Relaxed structures from a DFT study of interstitial H near the interface of Hf0.5Zr0.5O2/SiO2 on Si(001)

They can include metastable forms and reference structures, such as a clean host or a free molecule. Learned potentials proposed many of the starting structures, and made any amorphous part.

A periodic cell (H5Hf17O130Si122Zr16, charge +1), relaxed in r2SCAN:
290
Lattice="10.8885 0 0 0 10.8885 0 1.0861 -0.355 38.0228" pbc="T T T"
O 2.841 2.709 0.127
O 8.306 8.093 0.19
Si 4.02 3.834 0.288
Si 9.45 9.248 0.268
Si 1.58 1.711 0.407
Si 1.994 7.029 0.381
Si 4.091 9.368 0.423
Si 7.195 6.947 0.498
Si 7.501 1.779 0.563
Si 9.169 3.559 0.601
Si 0.228 8.125 1.548
Si 2.81 0.031 1.615
Si 8.466 -0.001 1.716
Si 5.66 2.756 1.651
Si 3.013 5.44 1.725
Si 5.619 8.169 1.743
Si 0.089 2.741 1.848
Si 8.297 5.362 1.803
Si 4.255 1.356 2.979
Si 9.77 6.773 3.006
Si 1.514 9.51 3.005
Si 1.543 4.135 3.076
Si 4.327 6.782 3.135
Si 7.016 9.551 3.05
Si 9.768 1.275 3.195
Si 6.911 4.079 3.162
Si 5.609 0.004 4.391
Si 2.912 2.714 4.382
Si 8.331 2.683 4.448
Si 8.384 8.145 4.376
Si 2.894 8.167 4.396
Si 5.628 5.442 4.541
Si 0.196 5.466 4.452
Si 0.236 10.815 4.5
Si 6.961 1.34 5.793
Si 1.586 1.351 5.798
Si 4.234 4.054 5.811
Si 9.711 4.069 5.789
Si 1.549 6.824 5.798
Si 7.038 6.814 5.814
Si 4.264 9.521 5.776
Si 9.712 9.478 5.806
Si 8.337 -0.027 7.13
Si 11.081 2.705 7.146
Si 2.891 5.441 7.146
Si 2.926 -0.005 7.175
Si 5.619 2.707 7.156
Si 8.369 5.429 7.18
Si 11.066 8.139 7.179
Si 5.638 8.165 7.152
Si 9.692 1.339 8.493
Si 4.29 1.359 8.541
Si 1.537 4.093 8.512
Si 6.976 4.065 8.524
Si 4.271 6.778 8.506
Si 1.539 9.51 8.52
Si 7.003 9.519 8.523
Si 9.719 6.785 8.561
Si 5.663 -0.005 9.885
Si 11.024 -0.039 9.86
Si 8.337 2.696 9.874
Si 2.929 2.763 9.86
Si 5.621 5.425 9.896
Si 11.079 5.426 9.912
Si 2.909 8.136 9.863
Si 8.336 8.147 9.909
Si 1.532 1.366 11.104
Si 9.678 4.071 11.235
Si 4.311 9.481 11.19
Si 7.005 1.343 11.284
Si 4.271 4.096 11.308
Si 1.555 6.798 11.268
Si 6.964 6.785 11.274
Si 9.681 9.502 11.299
Si 2.915 0.011 12.391
Si 11.069 2.667 12.492
Si 5.647 2.706 12.649
Si 8.338 5.442 12.633
Si 11.074 8.142 12.642
Si 8.298 -0.053 12.696
Si 2.925 5.501 12.681
Si 5.613 8.15 12.658
Si 1.494 4.059 13.849
Si 1.629 9.585 13.813
Si 4.243 1.247 13.858
Si 9.765 1.305 13.921
Si 6.979 4.081 14.039
Si 9.703 6.81 14.041
Si 4.206 6.912 14.142
Si 6.92 9.495 14.128
Si 2.653 2.442 15.04
Si 0.52 0.198 15.201
Si 8.673 2.898 15.192
Si 10.854 5.15 15.243
Si 5.855 5.734 15.327
Si 3.228 8.798 15.331
Si 5.049 10.415 15.262
Si 8.133 7.925 15.451
O 1.551 1.391 15.661
O 9.736 4.03 15.75
O 7.036 6.761 15.815
O 3.381 3.053 16.377
H 0.682 5.69 16.423
O 8.195 2.04 16.522
H 5.357 0.017 16.638
O 11.117 10.316 16.633
O 5.208 5.246 16.752
O 2.439 8.775 16.828
O 8.679 8.4 16.944
Si 1.126 9.364 17.602
Si 3.076 2.979 17.939
O 7.113 3.883 17.944
H 8.634 5.649 17.931
Si 8.108 2.605 18.025
O 9.486 6.089 18.024
Si 5.641 4.57 18.135
O 11.049 8.178 18.132
O 1.544 3.535 18.209
Si 9.499 7.707 18.171
O 2.998 1.477 18.535
O 9.659 2.917 18.502
O 4.35 3.699 18.639
O 1.583 10.214 18.938
O 7.364 1.6 19.029
Si 11.121 3.259 19.096
O 5.96 5.625 19.314
Si 2.125 0.677 19.608
O 8.85 8.07 19.642
O 0.652 1.694 19.898
O 6.717 10.147 20.02
O 10.973 4.378 20.208
O 9.233 0.432 20.307
Si 7.582 0.615 20.288
Si 6.449 5.293 20.826
O 2.831 0.571 21.017
O 7.918 4.651 21.031
Si 10.391 1.192 21.103
Si 9.183 8.18 21.223
Hf 6.03 8.902 21.368
O 5.371 4.259 21.493
O 6.447 6.785 21.487
O 10.4 9.095 21.563
O 7.227 1.207 21.731
O 3.303 5.82 21.675
Zr 9.825 4.64 21.79
O 4.175 8.31 21.897
O 10.002 2.529 21.957
O 9.372 6.722 21.98
O 1.586 7.768 22.143
O 7.89 8.724 22.139
O 2.938 3.194 22.197
Si 3.958 4.437 22.227
O 11.104 0.41 22.299
Si 3.051 7.248 22.381
O 5.366 10.402 22.609
Hf 3.237 1.122 22.931
O 11.381 4.895 23.149
Zr 0.723 9.296 23.136
Zr 7.651 6.744 23.354
O 2.605 10.03 23.382
Hf 6.596 0.923 23.615
O 4.977 2.063 23.625
O 1.632 1.895 23.79
O 6.527 5.127 23.809
O 3.882 4.7 23.872
O 8.928 4.934 23.892
Hf 10.468 1.642 23.996
O 8.441 2.03 24.069
O 3.368 7.272 24.059
O 5.915 7.699 24.05
Hf 1.924 3.898 24.217
Zr 4.465 9.27 24.168
O 10.651 -0.189 24.742
O 11.509 7.862 24.677
Zr 10.47 6.043 24.815
O 8.788 7.489 24.842
O 6.293 10.188 24.912
Zr 7.555 3.684 25.012
Hf 5.081 6.013 24.997
O 3.775 0.449 25.129
O 11.02 3.182 25.287
O 1.448 5.525 25.519
O 6.603 1.721 25.632
O 2.752 3.079 25.941
O 5.649 4.124 25.879
Zr 4.629 2.31 26.043
Hf 2.182 7.379 26.024
O 3.743 8.81 26.071
O 6.743 6.309 26.342
O 3.808 6.097 26.544
O 8.668 9.747 26.577
O 9.825 6.017 26.682
Hf 10.547 10.495 26.811
Zr 6.839 10.628 26.816
O 1.494 0.836 26.886
O 8.039 3.769 26.925
Hf 8.329 7.599 26.86
O 1.266 9.153 26.899
Zr 3.04 10.496 26.963
O 9.971 1.527 27.06
Hf 0.959 2.77 27.196
O 4.816 0.706 27.449
O 6.549 8.776 27.64
Zr 6.503 4.888 27.875
O 5.025 3.307 28.13
O 1.902 6.933 28.08
O 9.937 7.919 28.165
O 7.387 1.079 28.255
O 10.428 3.949 28.265
Hf 8.905 2.526 28.441
O 2.317 3.772 28.375
Zr 3.292 5.547 28.534
O 8.009 6.151 28.585
Hf 9.944 5.866 28.866
O 5.214 6.307 28.901
O 2.775 9.72 28.94
O 10.618 10.373 28.897
Zr 11.692 8.542 29.055
Zr 5.692 1.753 29.301
O 0.939 1.887 29.394
O 7.29 3.456 29.446
Hf 5.787 8.262 29.462
O 5.467 10.432 29.775
O 3.762 1.478 29.933
O 11.119 6.92 30.197
O 9.285 1.915 30.332
Hf 2.387 2.943 30.275
O 2.989 5.061 30.434
O 7.378 8.132 30.467
Hf 3.632 10.341 30.588
Zr 10.897 0.514 30.655
O 9.54 4.705 30.797
O 4.401 8.423 30.932
O 11.765 9.374 30.967
O 5.826 2.548 31.31
Zr 7.915 3.27 31.479
O 1.989 0.868 31.657
O 1.046 3.703 31.671
Si 10.577 4.514 32.018
Si 7.717 8.394 32.027
O 7.081 4.974 32.146
O 3.473 3.334 32.173
Hf 11.172 7.865 32.237
O 2.398 7.211 32.33
O 9.181 7.838 32.282
O 7.486 9.955 32.344
O 9.886 0.139 32.364
Si 4.832 2.596 32.606
Zr 2.517 5.173 32.551
O 7.779 1.704 32.676
O 11.226 5.813 32.71
O 3.223 9.833 32.739
O 6.504 7.614 32.871
Si 8.401 0.253 32.992
O 4.298 1.095 32.964
O 4.736 5.951 33.033
Hf 4.063 7.948 33.039
Si 2.774 0.476 33.056
O 9.764 3.59 33.116
Si 6.382 5.955 33.192
O 5.44 3.325 33.93
O 11.192 8.724 34.016
O 1.942 0.769 34.371
O 2.442 5.21 34.504
O 8.232 0.064 34.608
O 7.19 5.828 34.597
Si 9.985 3.43 34.786
O 3.412 7.623 34.887
O 11.51 2.871 35.119
O 8.785 2.501 35.297
O 9.644 4.904 35.34
O 9.257 7.459 35.32
O 3.483 2.538 35.394
Si 1.956 1.943 35.509
Si 5.108 2.802 35.462
Si 2.443 6.465 35.533
Si 10.748 8.14 35.451
Si 7.804 1.242 35.633
O 6.194 1.575 35.598
Si 8.493 6.049 35.56
O 11.822 6.983 35.805
O 5.429 3.806 36.705
O 10.799 9.219 36.691
O 1.86 1.257 36.972
O 2.868 5.888 36.987
O 8.165 0.785 37.127
O 7.877 5.971 37.058
H 5.827 9.587 37.236
H 10.732 3.622 37.288
O 4.093 7.879 37.963

A periodic cell (H5Hf17O130Si122Zr16, charge +1), relaxed in r2SCAN:
290
Lattice="10.8885 0 0 0 10.8885 0 1.0861 -0.355 38.0228" pbc="T T T"
O 2.857 2.724 0.145
O 8.323 8.107 0.206
Si 4.034 3.852 0.283
Si 9.463 9.265 0.262
Si 1.593 1.727 0.41
Si 2.01 7.045 0.378
Si 4.112 9.384 0.416
Si 7.207 6.962 0.497
Si 7.514 1.795 0.565
Si 9.188 3.574 0.6
Si 0.248 8.145 1.541
Si 2.832 0.048 1.609
Si 8.489 0.017 1.713
Si 5.679 2.78 1.65
Si 3.035 5.458 1.722
Si 5.639 8.19 1.742
Si 8.317 5.378 1.798
Si 0.106 2.759 1.85
Si 4.277 1.373 2.973
Si 9.793 6.789 2.996
Si 1.538 9.527 2.997
Si 7.041 9.568 3.045
Si 1.567 4.151 3.069
Si 4.351 6.799 3.129
Si 9.79 1.29 3.193
Si 6.934 4.098 3.159
Si 5.636 0.022 4.381
Si 2.935 2.732 4.375
Si 8.356 2.7 4.441
Si 0.222 5.484 4.44
Si 2.92 8.184 4.386
Si 8.412 8.161 4.367
Si 5.654 5.463 4.536
Si 0.265 10.832 4.493
Si 1.615 1.365 5.791
Si 6.988 1.356 5.782
Si 4.258 4.075 5.802
Si 9.742 4.085 5.776
Si 1.577 6.838 5.783
Si 7.069 6.832 5.807
Si 4.294 9.537 5.764
Si 9.743 9.491 5.796
Si 8.37 -0.01 7.115
Si 0.223 2.722 7.135
Si 5.644 2.723 7.139
Si 2.918 5.464 7.137
Si 5.671 8.186 7.14
Si 2.961 0.01 7.163
Si 8.403 5.444 7.166
Si 0.214 8.151 7.164
Si 4.322 1.375 8.529
Si 9.724 1.353 8.479
Si 1.573 4.106 8.499
Si 7.007 4.076 8.498
Si 4.305 6.8 8.494
Si 9.759 6.798 8.543
Si 1.58 9.517 8.502
Si 7.036 9.543 8.51
Si 11.071 -0.026 9.83
Si 2.965 2.777 9.849
Si 5.703 0.025 9.877
Si 8.353 2.7 9.854
Si 5.653 5.433 9.866
Si 11.113 5.433 9.898
Si 2.96 8.165 9.861
Si 8.379 8.169 9.877
Si 1.571 1.372 11.086
Si 9.695 4.068 11.202
Si 1.612 6.797 11.238
Si 7 6.805 11.218
Si 4.353 9.536 11.197
Si 7.028 1.368 11.301
Si 4.328 4.096 11.292
Si 9.722 9.529 11.262
Si 2.977 0.083 12.42
Si 11.07 2.644 12.45
Si 8.336 5.438 12.574
Si 2.985 5.491 12.649
Si 5.676 8.166 12.613
Si 11.135 8.171 12.572
Si 8.354 -0.031 12.684
Si 5.682 2.733 12.696
Si 1.542 4.002 13.752
Si 1.687 9.59 13.764
Si 9.777 6.773 13.9
Si 4.28 1.305 13.964
Si 9.788 1.319 13.953
Si 7.029 4.126 14.073
Si 4.294 6.914 14.076
Si 6.985 9.51 14.107
Si 2.607 2.463 15.128
Si 10.952 5.155 15.102
Si 0.549 0.146 15.177
Si 8.732 2.957 15.232
Si 3.306 8.765 15.235
Si 8.228 7.841 15.299
Si 5.109 10.397 15.267
Si 5.902 5.795 15.369
O 1.572 1.312 15.701
O 9.853 4.072 15.723
O 7.142 6.787 15.878
H 0.843 5.819 16.171
O 3.038 3.304 16.448
O 8.17 2.179 16.557
O 11.116 10.131 16.568
H 5.42 -0.079 16.665
O 2.51 8.661 16.708
H 9.651 9.085 16.739
O 5.118 5.469 16.755
O 9.088 8.276 16.901
Si 1.324 9.363 17.567
O 6.447 3.58 17.879
O 9.979 5.93 17.946
Si 7.818 2.734 18.041
Si 2.569 3.41 17.995
O 1.035 4.002 18.076
Si 5.297 4.687 18.154
Si 9.86 7.484 18.297
O 11.277 8.235 18.282
O 9.187 3.499 18.523
O 3.798 4.268 18.645
O 2.656 1.952 18.653
Si 10.468 4.506 18.65
O 1.966 10.321 18.677
O 7.387 1.541 19.011
O 5.941 5.601 19.318
Si 2.05 0.79 19.583
O 8.988 7.77 19.624
O 11.421 1.257 19.926
O 6.612 10.103 20.005
O 10.702 4.838 20.198
Si 7.484 0.572 20.294
O 9.085 0.276 20.429
Si 6.376 5.241 20.843
O 2.908 0.578 20.92
Si 10.338 1.041 21.086
O 7.826 4.593 21.095
Si 9.194 8.05 21.245
Hf 5.97 8.846 21.371
O 5.287 4.194 21.47
O 6.371 6.724 21.522
O 10.417 8.98 21.501
O 7.057 1.23 21.692
O 3.252 5.771 21.704
O 10.007 2.446 21.89
Zr 9.726 4.5 21.851
O 4.118 8.256 21.905
O 9.33 6.647 22.09
O 7.868 8.652 22.053
O 2.869 3.149 22.199
Si 3.894 4.382 22.239
O 1.53 7.683 22.197
O 10.945 0.29 22.387
Si 3.005 7.195 22.416
O 5.354 10.325 22.623
Hf 3.16 1.057 22.838
O 11.309 4.815 23.168
Zr 0.668 9.238 23.15
O 2.547 9.981 23.32
Zr 7.589 6.679 23.381
Hf 6.571 0.878 23.597
O 4.899 1.983 23.636
O 1.577 1.823 23.753
O 6.463 5.05 23.844
O 3.836 4.617 23.894
Hf 10.419 1.556 24.005
O 8.403 1.992 24.032
O 8.863 4.897 23.951
O 3.337 7.22 24.087
O 5.868 7.652 24.074
Hf 1.846 3.834 24.216
Zr 4.412 9.226 24.188
O 11.471 7.842 24.722
Zr 10.433 6.031 24.799
O 8.735 7.483 24.842
O 10.62 10.641 24.804
O 6.243 10.168 24.931
Hf 5.031 5.953 25.024
O 3.706 0.343 25.102
Zr 7.509 3.639 25.063
O 10.986 3.098 25.3
O 1.399 5.483 25.509
O 6.581 1.696 25.597
Zr 4.541 2.231 25.817
O 2.693 3.022 25.948
O 5.584 4.051 25.955
Hf 2.145 7.326 26.074
O 3.704 8.773 26.097
O 6.709 6.282 26.349
O 3.768 6.055 26.563
O 8.616 9.754 26.594
O 9.783 5.997 26.67
Zr 6.81 10.636 26.827
O 1.451 0.793 26.918
Hf 8.297 7.593 26.854
O 1.257 9.125 26.936
Hf 10.518 10.445 26.855
O 7.994 3.754 26.964
Zr 3.009 10.478 26.983
O 9.924 1.479 27.107
Hf 0.913 2.731 27.213
O 4.714 0.862 27.406
O 6.512 8.783 27.628
Zr 6.488 4.927 27.939
O 1.881 6.87 28.108
O 9.946 7.922 28.12
O 7.286 1.132 28.25
O 10.383 3.928 28.269
O 4.9 3.62 28.446
O 2.237 3.753 28.392
Hf 8.872 2.51 28.466
Zr 3.34 5.467 28.559
O 8.009 6.18 28.607
Hf 9.941 5.861 28.843
O 5.203 6.386 28.919
O 10.595 10.337 28.94
O 2.758 9.706 28.959
Zr 11.698 8.513 29.068
Zr 5.607 1.875 29.277
O 0.893 1.866 29.427
O 7.283 3.472 29.472
Hf 5.769 8.315 29.469
O 5.409 10.455 29.716
O 3.722 1.491 29.957
O 11.065 6.923 30.21
Hf 2.338 2.945 30.286
O 9.24 1.881 30.357
O 2.909 5.077 30.453
O 7.373 8.184 30.466
Hf 3.61 10.352 30.599
Zr 10.873 0.488 30.679
O 9.53 4.682 30.808
O 4.405 8.458 30.972
O 0.886 9.36 30.986
O 5.821 2.522 31.326
Zr 7.902 3.254 31.496
O 1.962 0.863 31.682
O 1.027 3.683 31.719
Si 10.559 4.508 32.033
Si 7.698 8.409 32.032
O 3.472 3.35 32.166
O 7.065 4.964 32.16
Hf 11.151 7.861 32.239
O 2.385 7.21 32.342
O 9.161 7.855 32.302
O 9.865 0.12 32.395
O 7.451 9.963 32.382
Si 4.817 2.595 32.609
Zr 2.5 5.173 32.563
O 7.771 1.71 32.728
O 11.208 5.812 32.719
O 3.205 9.835 32.772
O 6.49 7.61 32.866
Si 8.382 0.251 33.021
O 4.271 1.105 32.986
Hf 4.048 7.952 33.043
Si 2.751 0.474 33.075
O 9.744 3.595 33.142
O 4.722 5.951 33.051
Si 6.369 5.956 33.195
O 5.429 3.324 33.935
O 11.195 8.719 34.024
O 1.926 0.777 34.396
O 2.42 5.213 34.524
O 8.225 0.061 34.64
O 7.183 5.839 34.603
Si 9.973 3.437 34.802
O 3.401 7.631 34.904
O 11.498 2.88 35.143
O 8.78 2.507 35.335
O 9.254 7.469 35.337
O 3.474 2.551 35.415
O 9.634 4.911 35.363
Si 1.947 1.956 35.52
Si 5.101 2.809 35.463
Si 2.434 6.472 35.541
Si 10.748 8.145 35.456
Si 7.795 1.248 35.649
O 6.185 1.583 35.621
Si 8.485 6.059 35.562
O 11.816 6.992 35.842
O 5.43 3.821 36.703
O 10.798 9.237 36.691
O 1.86 1.272 36.99
O 2.874 5.897 36.998
O 8.152 0.789 37.149
O 7.871 5.989 37.066
H 5.849 9.599 37.229
H 10.761 3.646 37.295
O 4.114 7.893 37.968

A periodic cell (H5Hf17O130Si122Zr16, charge +1), relaxed in r2SCAN:
290
Lattice="10.8885 0 0 0 10.8885 0 1.0861 -0.355 38.0228" pbc="T T T"
O 2.855 2.739 0.139
O 8.321 8.122 0.199
Si 4.034 3.865 0.283
Si 9.463 9.278 0.263
Si 1.594 1.74 0.411
Si 2.01 7.059 0.381
Si 4.109 9.398 0.415
Si 7.207 6.976 0.496
Si 7.514 1.808 0.567
Si 9.186 3.588 0.599
Si 0.245 8.159 1.542
Si 2.83 0.062 1.61
Si 5.677 2.792 1.65
Si 8.487 0.03 1.715
Si 3.034 5.471 1.722
Si 5.637 8.203 1.74
Si 0.105 2.773 1.849
Si 8.315 5.392 1.797
Si 4.274 1.388 2.973
Si 9.789 6.804 2.996
Si 1.533 9.542 2.998
Si 7.037 9.582 3.045
Si 1.563 4.166 3.069
Si 4.347 6.814 3.129
Si 9.787 1.306 3.194
Si 6.93 4.112 3.158
Si 5.631 0.037 4.382
Si 2.931 2.748 4.375
Si 8.352 2.716 4.442
Si 0.217 5.5 4.44
Si 2.915 8.199 4.386
Si 8.407 8.176 4.368
Si 0.26 -0.041 4.494
Si 5.649 5.477 4.535
Si 1.61 1.382 5.79
Si 6.983 1.372 5.783
Si 4.253 4.09 5.802
Si 9.735 4.104 5.777
Si 7.062 6.847 5.806
Si 1.571 6.855 5.783
Si 9.737 9.508 5.796
Si 4.288 9.553 5.764
Si 8.362 0.006 7.115
Si 0.216 2.74 7.132
Si 5.638 2.739 7.14
Si 2.912 5.48 7.136
Si 5.665 8.201 7.139
Si 2.954 0.028 7.164
Si 8.395 5.463 7.169
Si 0.207 8.169 7.165
Si 4.318 1.39 8.53
Si 9.717 1.373 8.475
Si 1.563 4.125 8.496
Si 6.999 4.092 8.502
Si 4.296 6.818 8.493
Si 9.746 6.822 8.546
Si 1.571 9.537 8.502
Si 7.028 9.557 8.51
Si 11.058 -0.006 9.829
Si 2.956 2.794 9.844
Si 5.695 0.033 9.879
Si 8.347 2.714 9.855
Si 5.646 5.455 9.867
Si 11.099 5.453 9.892
Si 2.953 8.187 9.86
Si 8.37 8.194 9.891
Si 1.566 1.384 11.081
Si 9.684 4.089 11.201
Si 1.588 6.829 11.225
Si 6.988 6.825 11.227
Si 4.35 9.544 11.206
Si 7.029 1.369 11.298
Si 4.315 4.115 11.284
Si 9.706 9.568 11.278
Si 2.963 0.089 12.418
Si 11.062 2.658 12.439
Si 2.964 5.524 12.624
Si 8.332 5.461 12.578
Si 5.677 8.188 12.636
Si 11.119 8.202 12.572
Si 8.339 -0.005 12.727
Si 5.672 2.732 12.668
Si 1.543 4.018 13.726
Si 1.666 9.616 13.775
Si 4.281 1.311 13.946
Si 9.734 6.84 13.902
Si 9.801 1.363 13.976
Si 7 4.126 14.044
Si 4.257 6.928 14.065
Si 6.991 9.502 14.158
Si 10.955 5.213 15.027
Si 2.63 2.498 15.098
Si 0.558 0.181 15.21
Si 8.725 3.02 15.225
Si 3.286 8.777 15.241
Si 5.842 5.767 15.331
Si 5.094 10.408 15.267
Si 8.222 7.853 15.425
O 1.576 1.38 15.67
O 9.776 4.234 15.765
O 7.085 6.739 15.789
H 0.823 5.84 16.143
O 3.069 3.321 16.434
O 8.223 2.219 16.563
O 11.201 10.224 16.61
H 5.373 -0.047 16.667
O 5.106 5.419 16.747
O 2.51 8.644 16.72
O 8.91 8.071 16.939
H 9.546 5.514 17.085
Si 1.304 9.34 17.564
O 6.561 3.644 17.918
O 9.93 5.838 17.938
Si 2.647 3.334 17.99
Si 7.871 2.715 18.06
O 1.111 3.952 18.135
Si 5.338 4.681 18.157
Si 9.76 7.58 18.207
O 11.247 8.163 18.21
O 2.69 1.848 18.586
O 9.281 3.416 18.578
O 3.876 4.16 18.67
Si 10.569 4.383 18.754
O 1.94 10.219 18.759
O 7.393 1.526 19.002
O 5.925 5.629 19.326
Si 2.073 0.733 19.575
O 9.012 7.708 19.632
O 0.579 1.279 19.929
O 6.644 10.089 19.998
O 10.743 4.906 20.23
Si 7.515 0.556 20.286
O 9.122 0.283 20.399
Si 6.389 5.25 20.839
O 2.942 0.576 20.916
Si 10.366 1.047 21.072
O 7.848 4.602 21.065
Si 9.222 8.034 21.239
Hf 5.992 8.843 21.366
O 5.316 4.195 21.477
O 6.39 6.724 21.531
O 10.436 8.977 21.489
O 7.098 1.214 21.686
O 3.278 5.772 21.704
O 10.028 2.46 21.863
Zr 9.722 4.501 21.885
O 4.139 8.259 21.911
O 7.893 8.645 22.045
O 9.354 6.646 22.108
O 2.892 3.151 22.196
Si 3.919 4.383 22.24
O 1.55 7.68 22.198
O 10.953 0.293 22.381
Si 3.026 7.195 22.416
O 5.38 10.323 22.619
Hf 3.18 1.059 22.83
Zr 0.685 9.237 23.141
O 11.326 4.813 23.169
O 2.561 9.985 23.312
Zr 7.605 6.694 23.39
Hf 6.596 0.878 23.591
O 4.923 1.981 23.625
O 1.593 1.825 23.742
O 6.486 5.057 23.849
O 3.858 4.616 23.895
O 8.883 4.896 23.941
Hf 10.441 1.553 24.005
O 8.427 2.001 24.021
O 3.357 7.22 24.087
O 5.887 7.659 24.08
Hf 1.866 3.835 24.216
Zr 4.428 9.23 24.182
O 11.49 7.846 24.718
Zr 10.454 6.037 24.8
O 8.754 7.488 24.847
O 10.639 10.642 24.802
O 6.26 10.175 24.929
Hf 5.049 5.956 25.027
O 3.722 0.345 25.093
Zr 7.524 3.639 25.068
O 11.007 3.097 25.298
O 1.418 5.486 25.506
O 6.604 1.702 25.589
Zr 4.559 2.23 25.805
O 2.712 3.021 25.945
O 5.6 4.051 25.956
Hf 2.164 7.33 26.074
O 3.721 8.778 26.093
O 6.727 6.286 26.351
O 3.786 6.059 26.564
O 8.633 9.758 26.593
O 9.802 5.999 26.668
Zr 6.826 -0.249 26.827
O 1.467 0.796 26.914
Hf 8.315 7.597 26.859
O 1.275 9.128 26.934
Hf 10.534 10.448 26.857
O 8.012 3.76 26.964
Zr 3.026 10.482 26.981
O 9.94 1.481 27.105
Hf 0.931 2.732 27.215
O 4.731 0.869 27.398
O 6.529 8.788 27.627
Zr 6.506 4.933 27.944
O 1.9 6.875 28.106
O 9.965 7.926 28.117
O 7.301 1.139 28.247
O 10.401 3.931 28.267
O 2.255 3.757 28.389
Hf 8.889 2.512 28.467
O 4.916 3.633 28.454
Zr 3.359 5.47 28.562
O 8.029 6.185 28.607
Hf 9.961 5.864 28.844
O 5.221 6.393 28.919
O 10.612 10.341 28.939
O 2.774 9.713 28.957
Zr 11.717 8.517 29.068
Zr 5.622 1.882 29.277
O 0.908 1.87 29.422
O 7.301 3.477 29.471
Hf 5.782 8.323 29.47
O 5.424 10.463 29.713
O 3.737 1.498 29.952
O 11.083 6.927 30.207
Hf 2.351 2.951 30.286
O 9.257 1.885 30.355
O 2.919 5.083 30.451
O 7.387 8.191 30.463
Hf 3.624 10.36 30.599
Zr 10.888 0.492 30.679
O 9.546 4.688 30.804
O 4.419 8.467 30.97
O 0.901 9.365 30.985
O 5.835 2.528 31.324
Zr 7.917 3.26 31.498
O 1.976 0.87 31.678
O 1.04 3.687 31.719
Si 10.572 4.514 32.032
Si 7.713 8.413 32.03
O 3.486 3.356 32.162
O 7.075 4.969 32.155
Hf 11.165 7.867 32.242
O 2.398 7.216 32.34
O 9.175 7.857 32.296
O 9.879 0.125 32.392
O 7.466 9.967 32.381
Si 4.83 2.601 32.608
Zr 2.514 5.178 32.566
O 7.784 1.714 32.723
O 11.222 5.817 32.717
O 3.216 9.841 32.769
O 6.502 7.615 32.861
Si 8.396 0.256 33.021
O 4.283 1.11 32.979
O 4.733 5.957 33.048
Hf 4.06 7.959 33.045
Si 2.763 0.481 33.074
O 9.752 3.603 33.138
Si 6.38 5.961 33.192
O 5.439 3.331 33.932
O 11.202 8.729 34.022
O 1.935 0.785 34.391
O 2.432 5.222 34.524
O 8.235 0.069 34.64
O 7.193 5.844 34.6
Si 9.98 3.446 34.801
O 3.411 7.639 34.902
O 11.507 2.888 35.137
O 8.786 2.515 35.328
O 9.261 7.477 35.33
O 3.482 2.558 35.407
O 9.642 4.92 35.359
Si 1.955 1.964 35.518
Si 5.109 2.817 35.463
Si 2.442 6.482 35.542
Si 10.754 8.156 35.455
Si 7.803 1.256 35.649
O 6.192 1.59 35.616
Si 8.493 6.068 35.561
O 11.823 7.002 35.834
O 5.435 3.83 36.701
O 10.803 9.247 36.688
O 1.865 1.281 36.986
O 2.878 5.908 36.999
O 8.159 0.8 37.148
O 7.877 6 37.063
H 5.845 9.614 37.228
H 10.758 3.655 37.292
O 4.111 7.907 37.965
